Relaxed point defects in Li2YPt3 (P6/mmm)

Each is one defect in a periodic cell, named by the atoms that it adds and removes. Nearby atoms may have rearranged, and its site needn't be the most stable one. Unless it was free, the lattice is the bulk crystal's, which may come from another functional.

One Pt vacancy (Li18Pt26Y9), relaxed in r2SCAN:
53
Lattice="0 9.3595 0 8.1056 -4.6797 0 0 0 -11.4443" pbc="T T T"
Li 5.374 -3.091 -11.438
Li 0.029 3.091 -11.438
Li 5.374 3.091 -11.438
Li 0.029 6.269 -11.438
Li 2.702 -1.416 -11.327
Li 2.702 1.416 -11.327
Pt 6.755 -2.34 -9.537
Pt 8.007 0 -9.537
Pt 6.755 2.34 -9.537
Pt 1.388 2.412 -9.537
Pt 4.016 2.412 -9.537
Pt 5.502 4.68 -9.537
Pt 1.388 6.948 -9.537
Pt 4.016 6.948 -9.537
Li 2.702 -1.416 -7.747
Li 2.702 1.416 -7.747
Li 5.374 -3.091 -7.636
Li 0.029 3.091 -7.636
Li 5.374 3.091 -7.636
Li 0.029 6.269 -7.636
Y 5.547 0 -7.479
Y 2.702 4.68 -7.508
Y 7.962 4.68 -7.479
Pt 4.046 -2.321 -5.75
Pt 6.755 -2.34 -5.727
Pt 2.702 0 -5.738
Pt 1.358 2.321 -5.75
Pt 4.046 2.321 -5.75
Pt 6.755 2.34 -5.727
Pt 0.02 4.68 -5.735
Pt 5.384 4.68 -5.735
Pt 1.358 7.039 -5.75
Y 0.008 0 -3.815
Y 5.396 0 -3.815
Li 2.702 1.578 -3.815
Li 0.023 3.112 -3.815
Li 5.38 3.112 -3.815
Y 2.702 4.68 -3.815
Li 0.023 6.247 -3.815
Li 5.38 6.247 -3.815
Li 2.702 7.782 -3.815
Pt 4.046 -2.321 -1.88
Pt 6.755 -2.34 -1.903
Pt 2.702 0 -1.891
Pt 1.358 2.321 -1.88
Pt 4.046 2.321 -1.88
Pt 6.755 2.34 -1.903
Pt 0.02 4.68 -1.895
Pt 5.384 4.68 -1.895
Pt 1.358 7.039 -1.88
Y 5.547 0 -0.15
Y 7.962 4.68 -0.15
Y 2.702 4.68 -0.121
